Relaxed crystal structures

Mg2GaSbO6 (R3), relaxed in HSEsol:
{"group": "R3", "cell": {"a": 5.074, "c": 13.838}, "sites": [["Mg", "3a", 0, 0, 0.358], ["Mg", "3a", 0, 0, 0.6433], ["Ga", "3a", 0, 0, 0.1502], ["Sb", "3a", 0, 0, 0.8498], ["O", "9b", 0.3115, 0.0164, 0.2494], ["O", "9b", 0.6915, 0.9859, 0.7563]]}

Ga2Te3 (Cc), relaxed in PBEsol:
{"group": "Cc", "cell": {"a": 7.182, "b": 12.527, "c": 7.181, "beta": 109.05}, "sites": [["Ga", "4a", 0, 0.0878, 0], ["Ga", "4a", 0.0267, 0.2486, 0.5047], ["Te", "4a", 0.1233, 0.4175, 0.3522], ["Te", "4a", 0.1345, 0.2687, 0.8937], ["Te", "4a", 0.1751, 0.0762, 0.3892]]}
